Relaxed point defects in SnMgAu2O4 (C2/c)

Each is one defect in a periodic cell, named by the atoms that it adds and removes. Nearby atoms may have rearranged, and its site needn't be the most stable one. Unless it was free, the lattice is the bulk crystal's, which may come from another functional.

One Mg vacancy (Au20Mg9O40Sn10, charge -2), loosely relaxed in r2SCAN:
79
Lattice="7.9905 3.1667 -5.2206 6.4288 -9.5001 0.028 -3.3054 3.1667 -10.5251" pbc="T T T"
Au 7.512 -0.826 -14.402
Au 7.462 2.416 -14.428
Mg 4.295 3.934 -14.433
O 9.503 -3.94 -13.832
O 9.379 -0.975 -13.692
O 4.763 -2.349 -12.413
O 4.742 0.761 -12.398
O 4.748 3.972 -12.396
Sn 9.948 -3.998 -11.796
Au 6.711 -2.379 -11.798
Sn 3.495 -0.873 -11.761
Au 6.738 0.795 -11.801
Mg 3.511 2.407 -11.803
Au 0.328 3.957 -11.838
Au 6.717 3.959 -11.804
O 2.263 -2.395 -11.434
O 8.698 -2.426 -11.171
O 2.254 0.772 -11.24
O 8.688 0.813 -11.179
O 2.287 3.989 -11.223
O 4.081 -4.133 -9.897
O 4.062 -0.589 -9.825
O -2.464 2.397 -9.788
O 3.944 2.387 -9.776
O 10.409 -3.927 -9.737
Mg 9.158 -5.573 -9.161
Sn 2.738 -5.409 -9.185
Au 5.953 -3.986 -9.203
Au 5.99 -0.751 -9.177
Sn 2.726 0.826 -9.187
Mg 9.157 0.758 -9.164
Au -0.459 2.386 -9.201
Au 5.91 2.392 -9.184
Sn 9.167 -2.331 -9.145
O 7.93 -3.923 -8.562
O 1.399 -0.6 -8.556
O 1.508 2.385 -8.598
O 7.907 2.404 -8.572
O 7.939 -0.817 -8.549
O 3.213 -5.583 -7.125
O 9.609 -5.519 -7.124
O 9.609 -2.406 -7.096
O 3.205 0.768 -7.136
O 3.203 -2.396 -6.945
Mg 1.956 -3.912 -6.568
Sn 1.965 -0.878 -6.619
Mg 1.957 2.397 -6.57
Au 5.201 -5.548 -6.536
Au 11.573 -5.539 -6.535
Sn 8.381 -4.009 -6.523
Au 5.153 -2.373 -6.511
Mg 8.376 -0.753 -6.53
Au 5.193 0.796 -6.548
Sn 8.38 2.339 -6.52
O 7.151 -2.406 -5.956
O 0.72 0.753 -5.982
O 13.557 -5.579 -5.939
O 7.162 -5.531 -5.933
O 7.152 0.809 -5.943
O 8.843 -7.144 -4.506
O 2.396 -3.986 -4.507
O 8.835 -3.92 -4.492
O 2.399 -0.761 -4.52
O 8.811 -0.813 -4.508
Sn 1.18 0.827 -3.955
Au 4.423 -7.129 -3.93
Au 10.812 -7.123 -3.907
Mg 7.606 -5.578 -3.896
Au 4.37 -3.956 -3.93
Sn 7.588 -2.327 -3.899
Au 4.397 -0.783 -3.921
O 6.389 -7.159 -3.339
O 6.368 -3.917 -3.335
O 6.364 -0.8 -3.313
O 1.61 -2.352 -1.905
O 1.642 0.741 -1.919
Mg 6.821 -7.077 -1.28
Au 3.623 -5.54 -1.342
Au 3.574 -2.369 -1.315

One Au vacancy (Au19Mg10O40Sn10, charge -1), loosely relaxed in r2SCAN:
79
Lattice="7.9905 3.1667 -5.2206 6.4288 -9.5001 0.028 -3.3054 3.1667 -10.5251" pbc="T T T"
Au 7.539 -0.764 -14.414
Au 7.485 2.393 -14.43
Mg 4.292 3.926 -14.432
O 9.483 -3.952 -13.851
O 9.499 -0.785 -13.833
O 4.732 -2.354 -12.427
O 4.758 0.761 -12.383
O 4.755 3.97 -12.408
Sn 9.989 -3.97 -11.791
Au 6.693 -2.374 -11.805
Sn 3.511 -0.838 -11.82
Au 6.763 0.778 -11.787
Mg 3.518 2.425 -11.814
Au 0.34 3.968 -11.811
Au 6.705 3.965 -11.803
O 2.279 -2.35 -11.222
O 8.678 -2.408 -11.181
O 2.27 0.762 -11.232
O 8.731 0.792 -11.19
O 2.311 4.006 -11.231
O 3.971 -3.967 -9.785
O 3.973 -0.753 -9.771
O -2.435 2.401 -9.788
O 3.966 2.354 -9.788
O 10.416 -3.921 -9.731
Mg 9.174 -5.567 -9.168
Au 5.92 -3.965 -9.167
Mg 2.735 -2.409 -9.191
Sn 9.158 -2.338 -9.152
Au 5.969 -0.791 -9.156
Mg 9.166 0.744 -9.155
Sn 2.732 0.847 -9.185
Au -0.457 2.389 -9.182
Au 5.93 2.379 -9.187
Sn 2.764 -5.49 -9.137
O 7.914 -3.93 -8.594
O 1.493 -0.754 -8.607
O 7.934 -0.812 -8.557
O 1.502 2.364 -8.609
O 7.925 2.401 -8.568
O 9.638 -5.521 -7.162
O 3.194 -2.347 -7.159
O 3.168 -5.575 -7.147
O 9.597 -2.437 -7.103
O 3.182 0.768 -7.141
Mg 1.996 -3.954 -6.566
Sn 1.954 -0.844 -6.561
Mg 1.901 2.451 -6.558
Au 11.582 -5.543 -6.528
Sn 8.327 -4.056 -6.528
Au 5.147 -2.377 -6.548
Au 11.603 -2.39 -6.516
Mg 8.378 -0.766 -6.53
Au 5.183 0.798 -6.541
Sn 8.383 2.328 -6.516
O 0.703 0.741 -5.978
O 13.577 -5.577 -5.896
O 7.168 -5.53 -5.928
O 7.131 -2.391 -5.948
O 7.15 0.81 -5.943
O 8.834 -7.168 -4.488
O 2.405 -3.987 -4.514
O 8.851 -3.893 -4.466
O 2.411 -0.768 -4.514
O 8.827 -0.798 -4.501
Mg 7.568 -5.579 -3.962
Au 4.415 -7.119 -3.923
Au 10.796 -7.143 -3.9
Au 4.361 -3.963 -3.936
Sn 7.604 -2.324 -3.91
Au 4.409 -0.801 -3.912
Sn 1.17 0.835 -3.933
O 6.362 -7.162 -3.306
O 6.342 -3.911 -3.329
O 6.373 -0.812 -3.313
O 1.618 -2.358 -1.902
O 1.639 0.752 -1.887
Mg 6.816 -7.091 -1.282
Au 3.581 -2.377 -1.306

One Sn vacancy (Au20Mg10O40Sn9, charge -4), loosely relaxed in r2SCAN:
79
Lattice="7.9905 3.1667 -5.2206 6.4288 -9.5001 0.028 -3.3054 3.1667 -10.5251" pbc="T T T"
Au 7.504 -0.732 -14.379
Au 7.485 2.368 -14.434
Mg 4.298 3.978 -14.434
O 2.938 5.318 -13.811
O 9.321 -0.565 -13.685
O 4.726 -2.335 -12.473
O 4.748 0.743 -12.382
O 4.771 3.94 -12.385
Sn 9.97 -3.95 -11.898
Mg 9.945 -0.812 -11.863
Au 6.68 -2.364 -11.835
Sn 3.509 -0.864 -11.796
Au 6.75 0.786 -11.762
Mg 3.515 2.435 -11.809
Au 6.72 3.946 -11.807
Au 0.372 3.961 -11.8
O 8.652 -2.41 -11.186
O 2.253 -2.345 -11.236
O 2.264 0.761 -11.238
O 2.33 3.993 -11.187
O 8.704 0.83 -11.125
O 4.118 -3.722 -9.912
O 3.966 -0.721 -9.768
O -2.332 2.156 -9.826
O 3.977 2.348 -9.776
O 10.391 -3.938 -9.721
Mg 9.19 -5.561 -9.167
Au 5.938 -3.885 -9.226
Mg 2.723 -2.597 -9.185
Sn 9.163 -2.342 -9.185
Au 5.963 -0.792 -9.164
Sn 2.729 0.845 -9.186
Au -0.43 2.325 -9.222
Au 5.956 2.368 -9.182
Mg 9.147 0.768 -9.125
O 7.932 -3.942 -8.567
O 7.928 -0.832 -8.556
O 1.49 -0.722 -8.601
O 1.532 2.379 -8.584
O 7.95 2.393 -8.582
O 9.616 -5.532 -7.111
O 9.607 -2.407 -7.115
O 3.192 -2.349 -7.135
O 3.188 0.757 -7.135
O 3.187 -5.544 -6.888
Au 11.61 -5.559 -6.574
Au 5.147 -2.384 -6.558
Sn 1.941 -0.865 -6.569
Mg 1.958 2.406 -6.559
Au 5.154 -5.549 -6.504
Sn 8.377 -4.02 -6.546
Mg 8.382 -0.732 -6.534
Au 5.186 0.78 -6.544
Sn 8.363 2.389 -6.407
O 13.575 -5.547 -6.174
O 7.148 -5.536 -5.966
O 7.139 -2.42 -5.958
O 0.722 0.753 -5.982
O 7.134 0.777 -5.96
O 8.815 -7.147 -4.518
O 8.81 -3.954 -4.507
O 2.371 -3.95 -4.499
O 8.82 -0.85 -4.509
O 2.43 -0.753 -4.527
Au 10.777 -7.188 -3.883
Au 4.4 -7.123 -3.922
Mg 7.582 -5.591 -3.933
Au 4.338 -3.941 -3.928
Sn 7.601 -2.347 -3.907
Au 4.421 -0.801 -3.92
Sn 1.171 0.829 -3.914
O 6.376 -7.133 -3.347
O 6.339 -3.926 -3.331
O 6.38 -0.849 -3.308
O 1.595 -2.337 -1.916
O 1.693 0.754 -1.909
Au 3.609 -5.546 -1.299
Au 3.558 -2.371 -1.324
Mg 6.804 -7.144 -1.209

One Sn vacancy (Au20Mg10O40Sn9, charge -3, atomic moments summing to 1 μB), loosely relaxed in r2SCAN:
79
Lattice="7.9905 3.1667 -5.2206 6.4288 -9.5001 0.028 -3.3054 3.1667 -10.5251" pbc="T T T"
Au 7.504 -0.728 -14.363
Au 7.482 2.366 -14.43
Mg 4.297 3.975 -14.434
O 2.932 5.318 -13.812
O 9.322 -0.571 -13.691
O 4.738 -2.334 -12.471
O 4.753 0.743 -12.386
O 4.771 3.94 -12.383
Sn 9.973 -3.954 -11.9
Au 6.684 -2.369 -11.83
Sn 3.511 -0.861 -11.798
Au 6.751 0.789 -11.762
Mg 3.513 2.434 -11.811
Au 6.716 3.945 -11.798
Au 0.361 3.963 -11.789
O 8.654 -2.41 -11.191
O 2.255 -2.346 -11.237
O 2.264 0.761 -11.239
O 2.317 3.995 -11.19
O 8.703 0.829 -11.131
O 4.123 -3.724 -9.914
O 3.973 -0.719 -9.771
O -2.33 2.157 -9.826
O 3.98 2.349 -9.773
O 10.396 -3.936 -9.725
Mg 9.188 -5.561 -9.17
Au 5.941 -3.861 -9.24
Mg 2.723 -2.592 -9.188
Sn 9.17 -2.337 -9.184
Au 5.965 -0.783 -9.158
Sn 2.73 0.842 -9.187
Au -0.434 2.306 -9.22
Au 5.95 2.366 -9.17
Mg 9.149 0.768 -9.127
O 7.93 -3.936 -8.573
O 7.931 -0.831 -8.561
O 1.487 -0.722 -8.604
O 1.527 2.377 -8.589
O 7.94 2.396 -8.579
O 9.622 -5.53 -7.111
O 9.614 -2.409 -7.116
O 3.196 -2.35 -7.141
O 3.19 0.757 -7.137
O 3.195 -5.547 -6.892
Au 11.61 -5.553 -6.567
Mg 1.961 -3.978 -6.642
Au 5.145 -2.386 -6.558
Sn 1.942 -0.864 -6.573
Mg 1.958 2.403 -6.561
Au 5.156 -5.56 -6.509
Sn 8.378 -4.015 -6.548
Au 11.599 -2.381 -6.508
Mg 8.384 -0.73 -6.536
Au 5.182 0.777 -6.534
Sn 8.363 2.386 -6.409
O 13.568 -5.546 -6.169
O 7.146 -5.534 -5.973
O 7.135 -2.422 -5.962
O 0.719 0.754 -5.981
O 7.131 0.78 -5.96
O 8.817 -7.149 -4.515
O 2.382 -3.951 -4.503
O 8.817 -3.951 -4.508
O 8.823 -0.852 -4.51
O 2.428 -0.752 -4.529
Au 10.771 -7.202 -3.871
Au 4.398 -7.119 -3.918
Mg 7.585 -5.59 -3.934
Au 4.342 -3.948 -3.923
Sn 7.597 -2.345 -3.91
Au 4.415 -0.809 -3.915
Sn 1.167 0.828 -3.915
O 6.37 -7.13 -3.35
O 6.339 -3.93 -3.333
O 6.373 -0.85 -3.31
O 1.599 -2.333 -1.917
O 1.69 0.759 -1.906
Au 3.558 -2.372 -1.318
Mg 6.8 -7.142 -1.215

One interstitial O atom (Au20Mg10O41Sn10, charge -2), loosely relaxed in r2SCAN:
81
Lattice="7.9905 3.1667 -5.2206 6.4288 -9.5001 0.028 -3.3054 3.1667 -10.5251" pbc="T T T"
Mg 4.337 3.945 -14.451
Au 7.518 -0.789 -14.424
Au 7.374 2.377 -14.235
O 9.516 -3.894 -13.828
O 9.478 -0.793 -13.825
O 4.727 -2.284 -12.393
O 4.781 0.721 -12.392
O 4.81 4.058 -12.412
Sn 9.972 -3.957 -11.784
Au 6.678 -2.319 -11.801
Sn 3.256 -0.856 -11.778
Mg 3.69 2.485 -11.805
Au 0.382 3.993 -11.792
Au 6.762 0.752 -11.731
O 2.341 1.171 -11.538
O 8.7 -2.386 -11.201
O 2.345 4.043 -11.207
O 8.726 0.789 -11.078
O 1.683 -0.775 -10.427
O 3.966 -3.948 -9.779
O 4.027 -0.766 -9.773
O -2.445 2.419 -9.789
O 10.431 -3.909 -9.736
O 3.946 2.302 -9.743
Mg 2.517 -2.314 -9.316
Sn 2.543 0.737 -9.333
Mg 9.195 -5.627 -9.16
Sn 2.745 -5.453 -9.204
Au 5.921 -3.947 -9.171
Sn 9.158 -2.342 -9.151
Au 5.972 -0.8 -9.166
Au 5.904 2.343 -9.154
Au -0.461 2.377 -9.19
Mg 9.158 0.727 -9.11
O 7.926 -3.951 -8.583
O 1.491 2.345 -8.606
O 7.931 2.405 -8.563
O 7.936 -0.839 -8.532
O 1.246 -0.709 -8.209
O 3.176 -2.362 -7.159
O 3.195 0.738 -7.18
O 3.203 -5.524 -7.149
O 9.61 -5.537 -7.126
O 9.606 -2.431 -7.107
Mg 1.937 -3.89 -6.56
Au 11.627 -2.573 -6.632
Au 5.137 -2.39 -6.565
Au 5.18 0.779 -6.583
Mg 1.991 2.367 -6.576
Au 11.586 -5.598 -6.529
Au 5.204 -5.531 -6.538
Sn 8.374 -4.026 -6.529
Mg 8.391 -0.782 -6.516
Au -1.231 0.837 -6.521
Sn 8.389 2.298 -6.53
Sn 2.021 -0.847 -6.429
O 7.154 0.792 -5.951
O 7.168 -5.553 -5.934
O 13.589 -5.634 -5.927
O 7.133 -2.434 -5.939
O 0.748 0.79 -5.889
O 8.878 -7.138 -4.481
O 2.399 -3.994 -4.517
O 8.837 -3.936 -4.493
O 8.824 -0.826 -4.526
O 2.46 -0.769 -4.421
Au 4.457 -7.144 -3.928
Au 10.829 -7.105 -3.892
Mg 7.613 -5.571 -3.878
Au 4.356 -3.964 -3.945
Sn 7.606 -2.333 -3.87
Au 4.488 -0.742 -3.916
Sn 1.213 0.837 -3.906
O 6.339 -3.926 -3.353
O 6.45 -0.735 -3.37
O 6.429 -7.166 -3.34
O 1.63 -2.376 -1.884
O 1.68 0.725 -1.87
Au 3.64 -2.182 -1.432
Mg 6.993 -7.138 -1.307
O 5.603 -5.906 -1.002

One interstitial O atom (Au20Mg10O41Sn10, charge -1, atomic moments summing to 1 μB), loosely relaxed in r2SCAN:
81
Lattice="7.9905 3.1667 -5.2206 6.4288 -9.5001 0.028 -3.3054 3.1667 -10.5251" pbc="T T T"
Au 7.516 -0.792 -14.423
Mg 4.337 3.947 -14.45
Au 7.39 2.372 -14.234
O 9.512 -3.894 -13.828
O 9.47 -0.795 -13.824
O 4.728 -2.287 -12.39
O 4.778 0.719 -12.388
O 4.815 4.062 -12.412
Sn 9.971 -3.954 -11.784
Au 6.675 -2.318 -11.793
Sn 3.267 -0.857 -11.787
Mg 3.696 2.494 -11.805
Au 0.382 4.001 -11.797
Au 6.759 0.753 -11.737
O 2.35 1.177 -11.542
O 8.692 -2.384 -11.198
O 2.343 4.044 -11.209
O 8.721 0.792 -11.085
O 1.652 -0.751 -10.461
O 3.964 -3.948 -9.775
O 3.999 -0.774 -9.775
O -2.439 2.417 -9.79
O 10.432 -3.908 -9.735
O 3.948 2.299 -9.74
Mg 2.513 -2.321 -9.315
Sn 2.548 0.746 -9.327
Mg 9.194 -5.623 -9.159
Sn 2.742 -5.454 -9.203
Au 5.919 -3.942 -9.171
Sn 9.152 -2.344 -9.151
Au 5.954 -0.796 -9.17
Au 5.906 2.341 -9.155
Au -0.461 2.381 -9.19
Mg 9.152 0.728 -9.11
O 7.921 -3.949 -8.579
O 1.487 2.343 -8.607
O 7.93 2.398 -8.562
O 7.922 -0.838 -8.533
O 1.272 -0.712 -8.227
O 3.183 -2.365 -7.154
O 3.208 0.734 -7.175
O 3.203 -5.524 -7.148
O 9.611 -5.539 -7.124
O 9.618 -2.437 -7.107
Mg 1.937 -3.892 -6.56
Au 11.639 -2.597 -6.637
Au 5.141 -2.387 -6.563
Au 5.189 0.774 -6.581
Mg 1.991 2.368 -6.572
Au 11.584 -5.602 -6.529
Au 5.201 -5.526 -6.538
Sn 8.371 -4.03 -6.528
Mg 8.401 -0.784 -6.511
Au -1.23 0.844 -6.525
Sn 8.393 2.299 -6.531
Sn 2.025 -0.851 -6.431
O 7.158 0.787 -5.955
O 7.16 -5.554 -5.936
O 13.586 -5.637 -5.927
O 7.134 -2.431 -5.94
O 0.748 0.78 -5.896
O 8.876 -7.142 -4.479
O 2.397 -3.992 -4.51
O 8.835 -3.937 -4.49
O 8.835 -0.828 -4.51
O 2.464 -0.772 -4.421
Au 4.453 -7.144 -3.93
Au 10.827 -7.103 -3.893
Mg 7.612 -5.576 -3.881
Au 4.348 -3.96 -3.939
Sn 7.604 -2.334 -3.871
Au 4.481 -0.743 -3.908
Sn 1.208 0.835 -3.907
O 6.329 -3.928 -3.352
O 6.443 -0.737 -3.376
O 6.42 -7.167 -3.339
O 1.655 -2.372 -1.878
O 1.683 0.725 -1.872
Au 3.669 -2.155 -1.436
Mg 6.989 -7.144 -1.305
O 5.603 -5.903 -0.983

One interstitial Mg atom (Au20Mg11O40Sn10, charge +2), loosely relaxed in r2SCAN:
81
Lattice="7.9905 3.1667 -5.2206 6.4288 -9.5001 0.028 -3.3054 3.1667 -10.5251" pbc="T T T"
Mg 4.228 3.929 -14.451
Sn 10.695 -2.348 -14.418
Au 7.361 2.567 -14.362
Au 7.388 -1.015 -14.325
O 9.442 -3.931 -13.841
O 9.405 -0.878 -13.803
O 4.701 -2.361 -12.381
O 4.75 0.762 -12.395
O 4.725 3.988 -12.419
Au 0.316 3.931 -11.863
Sn 9.912 -4.011 -11.799
Au 6.654 -2.403 -11.771
Sn 3.491 -0.828 -11.827
Mg 9.921 -0.763 -11.787
Au 6.754 0.81 -11.832
Mg 3.503 2.423 -11.816
Au 6.673 3.976 -11.79
O 2.222 -2.354 -11.294
O 8.658 -2.415 -11.216
O 2.252 0.742 -11.221
O 8.709 0.814 -11.226
O 2.261 3.972 -11.226
O 3.995 -4.039 -9.805
O 10.392 -3.914 -9.763
O 4.016 -0.688 -9.791
O -2.475 2.405 -9.802
O 3.957 2.371 -9.79
Mg 1.217 -2.393 -9.613
Au 6.016 -4.165 -9.287
Au 6.057 -0.59 -9.254
Mg 9.178 -5.57 -9.161
Sn 9.13 -2.327 -9.189
Sn 2.716 0.878 -9.192
Au -0.478 2.372 -9.202
Au 5.916 2.412 -9.189
Mg 4.194 -2.387 -8.774
O 7.934 -3.951 -8.595
O 7.951 -0.777 -8.583
O 1.414 -0.692 -8.599
O 1.483 2.374 -8.597
O 7.904 2.409 -8.589
O 3.163 -5.561 -7.164
O 3.18 0.743 -7.162
O 9.6 -5.525 -7.117
O 3.196 -2.35 -7.09
O 9.566 -2.406 -7.146
Au 5.156 -5.543 -6.569
Sn 1.931 -0.82 -6.556
Au 5.171 0.79 -6.562
Mg 1.923 2.416 -6.564
Au 11.554 -5.538 -6.522
Sn 8.355 -4.021 -6.54
Mg 8.361 -0.74 -6.546
Sn 8.364 2.328 -6.545
Au 5.138 -2.374 -6.343
O 7.108 -5.524 -5.964
O 0.684 0.763 -5.986
O 7.122 0.82 -5.963
O 13.545 -5.561 -5.927
O 7.149 -2.404 -5.939
O 2.388 -3.985 -4.551
O 8.799 -7.138 -4.509
O 8.772 -3.958 -4.482
O 8.773 -0.783 -4.512
O 2.401 -0.749 -4.523
Au 4.394 -7.139 -3.958
Au 10.756 -7.157 -3.92
Mg 7.533 -5.586 -3.922
Au 4.338 -3.956 -3.945
Mg 1.2 -2.399 -3.941
Sn 7.584 -2.322 -3.898
Au 4.385 -0.776 -3.898
Sn 1.147 0.844 -3.942
O 6.337 -7.149 -3.323
O 6.321 -3.917 -3.328
O 6.34 -0.818 -3.309
O 1.615 -2.35 -1.905
O 1.617 0.758 -1.903
Au 3.588 -5.549 -1.523
Mg 6.788 -7.101 -1.303
Au 3.566 -2.377 -1.305

One interstitial Au atom (Au21Mg10O40Sn10, charge +1), loosely relaxed in r2SCAN:
81
Lattice="7.9905 3.1667 -5.2206 6.4288 -9.5001 0.028 -3.3054 3.1667 -10.5251" pbc="T T T"
Mg 4.189 3.915 -14.463
Au 7.466 -1.373 -14.395
Au 7.755 1.135 -14.399
O 9.48 -3.938 -13.849
O 9.486 -0.863 -13.798
O 4.731 -2.339 -12.417
O 4.761 0.772 -12.405
O 4.734 3.985 -12.413
Au 0.33 3.989 -11.861
Sn 9.935 -3.989 -11.799
Au 6.676 -2.378 -11.774
Sn 3.508 -0.816 -11.817
Au 6.747 0.805 -11.798
Mg 3.5 2.423 -11.825
Au 6.68 3.965 -11.775
O 8.684 -2.398 -11.206
O 2.266 -2.332 -11.238
O 2.257 0.784 -11.24
O 8.701 0.834 -11.21
O 2.28 4 -11.23
O 3.963 -3.917 -9.794
O 10.409 -3.894 -9.753
O 4.003 -0.715 -9.8
O 3.981 2.375 -9.809
O -2.425 2.547 -9.838
Au -0.871 0.415 -9.297
Sn 2.743 -5.464 -9.204
Mg 9.22 -5.535 -9.169
Au 5.918 -3.806 -9.186
Mg 2.761 -2.378 -9.179
Sn 9.161 -2.299 -9.165
Au 5.977 -0.741 -9.186
Mg 9.149 0.78 -9.175
Sn 2.732 0.882 -9.192
Au 5.929 2.386 -9.21
Au -0.371 2.907 -9.218
O 7.914 -3.88 -8.593
O 7.927 -0.782 -8.58
O 1.607 -0.72 -8.589
O 7.909 2.425 -8.602
O 1.559 2.461 -8.6
O 3.193 -5.577 -7.144
O 9.629 -5.478 -7.134
O 3.178 -2.372 -7.138
O 9.626 -2.385 -7.122
O 3.201 0.822 -7.13
Au 11.585 -5.486 -6.562
Mg 1.946 -3.915 -6.564
Au 5.128 -2.391 -6.555
Sn 1.973 -0.815 -6.578
Mg 8.334 -0.728 -6.561
Au 5.186 0.855 -6.565
Mg 1.966 2.439 -6.575
Au 5.172 -5.554 -6.529
Sn 8.362 -3.997 -6.548
O 7.134 -5.536 -5.975
O 13.564 -5.522 -5.957
O 7.112 -2.421 -5.986
O 0.689 0.77 -6.002
O 7.137 0.882 -5.971
O 8.684 -0.798 -4.574
O 8.826 -7.152 -4.517
O 8.767 -3.986 -4.507
O 2.392 -3.95 -4.539
O 2.399 -0.745 -4.535
Sn 1.149 0.853 -3.964
Au 10.788 -7.281 -3.925
Au 4.402 -7.102 -3.933
Mg 7.555 -5.577 -3.931
Au 4.34 -3.926 -3.93
Sn 7.575 -2.336 -3.925
Au 4.379 -0.813 -3.92
O 6.352 -7.132 -3.332
O 6.318 -3.913 -3.324
O 6.318 -0.833 -3.301
O 1.616 -2.322 -1.922
O 1.638 0.791 -1.929
Au 3.635 -5.516 -1.361
Mg 6.812 -7.061 -1.302
Au 3.576 -2.347 -1.33
Sn 0.391 -0.791 -1.337

One interstitial Sn atom (Au20Mg10O40Sn11, charge +2), loosely relaxed in r2SCAN:
81
Lattice="7.9905 3.1667 -5.2206 6.4288 -9.5001 0.028 -3.3054 3.1667 -10.5251" pbc="T T T"
Mg 4.249 3.974 -14.451
Au 7.521 -0.834 -14.41
O 9.463 -3.893 -13.822
O 9.468 -0.801 -13.791
Au 7.404 1.882 -13.623
O 4.739 -2.362 -12.398
O 4.781 0.745 -12.376
O 4.757 3.995 -12.425
Sn 9.943 -4 -11.781
Au 6.696 -2.411 -11.789
Sn 3.519 -0.846 -11.794
Mg 3.567 2.416 -11.787
Au 0.323 4.004 -11.822
Au 6.691 0.631 -11.495
O 2.255 -2.354 -11.216
O 8.695 -2.415 -11.192
O 2.374 0.756 -11.185
O 2.287 3.978 -11.228
O 8.713 0.784 -11.096
Sn -0.608 -0.038 -10.699
O 3.958 -3.969 -9.767
O -2.468 2.434 -9.809
O 10.411 -3.928 -9.735
O 4.001 -0.788 -9.747
O 3.994 2.397 -9.742
Mg 9.154 -5.573 -9.159
Sn 2.716 -5.467 -9.173
Au 5.912 -3.973 -9.174
Mg 2.738 -2.402 -9.164
Sn 9.16 -2.345 -9.153
Au 5.951 -0.847 -9.152
Sn 2.782 0.855 -9.165
Au -0.463 2.396 -9.23
Au 5.947 2.425 -9.16
O 7.901 -3.936 -8.588
O 7.906 -0.827 -8.611
O 1.595 -0.749 -8.594
O 1.488 2.362 -8.617
O 7.949 2.422 -8.588
O 3.195 -5.572 -7.134
O 9.598 -5.515 -7.127
O 3.156 -2.387 -7.112
O 9.588 -2.419 -7.109
O 3.165 0.809 -7.116
Sn 1.94 -0.842 -6.56
Mg 8.003 -0.749 -6.625
Au -1.287 0.832 -6.598
Au 5.125 0.906 -6.572
Mg 1.927 2.421 -6.569
Au 5.179 -5.555 -6.545
Au 11.552 -5.496 -6.537
Sn 8.351 -4.021 -6.541
Mg 1.942 -3.931 -6.529
Au 5.099 -2.444 -6.542
Au 11.591 -2.42 -6.52
Sn 8.32 2.383 -6.544
O 7.08 -2.456 -5.952
O 0.688 0.767 -5.984
O 7.125 -5.531 -5.938
O 13.538 -5.524 -5.919
O 7.04 0.912 -5.946
O 8.751 -0.728 -4.678
O 8.822 -7.107 -4.503
O 2.418 -3.992 -4.478
O 8.843 -3.911 -4.497
O 2.446 -0.703 -4.545
Au 4.52 -0.585 -4.213
Au 4.408 -7.113 -3.92
Au 10.776 -7.053 -3.9
Mg 7.581 -5.564 -3.904
Au 4.378 -3.976 -3.914
Mg 1.207 -2.417 -3.887
Sn 7.632 -2.308 -3.913
Sn 1.179 0.872 -3.944
O 6.405 -0.776 -3.357
O 6.355 -7.135 -3.311
O 6.363 -3.905 -3.323
Au 3.995 -1.868 -2.009
O 1.634 0.77 -1.89
O 1.49 -2.413 -1.792
Mg 6.812 -7.074 -1.278

O in place of one Mg atom (Au20Mg9O41Sn10, charge -2), loosely relaxed in r2SCAN:
80
Lattice="7.9905 3.1667 -5.2206 6.4288 -9.5001 0.028 -3.3054 3.1667 -10.5251" pbc="T T T"
Au 7.486 -0.844 -14.389
Mg 4.313 3.923 -14.419
O 9.504 -3.96 -13.824
O 9.362 -1.003 -13.707
O 4.726 -2.356 -12.368
O 4.798 0.81 -12.386
O 4.759 3.991 -12.384
Sn 9.95 -3.983 -11.79
Au 6.689 -2.382 -11.764
Au 6.789 0.821 -11.795
Mg 3.535 2.448 -11.772
Au 0.349 3.941 -11.831
Au 6.727 3.957 -11.795
Sn 3.612 -0.779 -11.685
O 8.686 -2.413 -11.175
O 8.727 0.813 -11.177
O 2.3 0.856 -11.216
O 2.294 4.011 -11.209
O 2.43 -1.981 -10.613
O 4.099 -4.21 -9.91
O 4.187 -0.374 -9.766
O -2.455 2.361 -9.775
O 10.41 -3.905 -9.734
O 3.96 2.474 -9.739
Sn 2.719 -5.44 -9.202
Au 5.949 -4.015 -9.192
Sn 9.152 -2.324 -9.156
Au -0.511 -0.744 -9.206
Sn 2.734 0.904 -9.158
Au -0.46 2.38 -9.183
Au 5.93 2.426 -9.159
Mg 9.157 -5.533 -9.137
Au 6.063 -0.649 -9.122
O 7.915 -3.92 -8.56
O 1.501 2.436 -8.568
O 7.941 2.373 -8.568
O 7.987 -0.785 -8.538
O 1.399 -0.518 -8.535
O 3.203 -5.575 -7.136
O 9.583 -5.506 -7.089
O 9.474 -2.39 -7.084
O 3.211 0.801 -7.103
O 3.205 -2.393 -6.991
Au 11.425 -2.601 -6.691
Mg 1.966 -3.907 -6.59
Sn 1.988 -0.868 -6.627
Au 5.174 -5.553 -6.518
Au 11.561 -5.609 -6.512
Sn 8.318 -4.022 -6.506
Au 5.131 -2.382 -6.493
Mg 8.369 -0.758 -6.51
Au 5.198 0.793 -6.517
Sn 8.405 2.292 -6.513
Mg 1.949 2.406 -6.539
O 0.73 0.746 -5.977
O 13.563 -5.67 -5.943
O 7.126 -5.544 -5.891
O 7.109 -2.417 -5.909
O 7.163 0.777 -5.929
O 8.845 -7.141 -4.481
O 2.421 -4.003 -4.515
O 8.802 -3.934 -4.47
O 2.434 -0.774 -4.528
O 8.824 -0.834 -4.497
Au 4.448 -7.159 -3.958
Sn 1.204 0.796 -3.963
Au 10.811 -7.13 -3.888
Mg 7.58 -5.589 -3.856
Au 4.377 -3.963 -3.868
Mg 1.223 -2.415 -3.939
Sn 7.585 -2.329 -3.874
Au 4.421 -0.788 -3.902
O 6.414 -7.207 -3.351
O 6.381 -0.795 -3.286
O 6.365 -3.915 -3.223
O 1.655 -2.38 -1.885
O 1.673 0.696 -1.927
Mg 6.933 -7.182 -1.293
Au 3.623 -2.379 -1.288
O 5.347 -6.039 -1.208
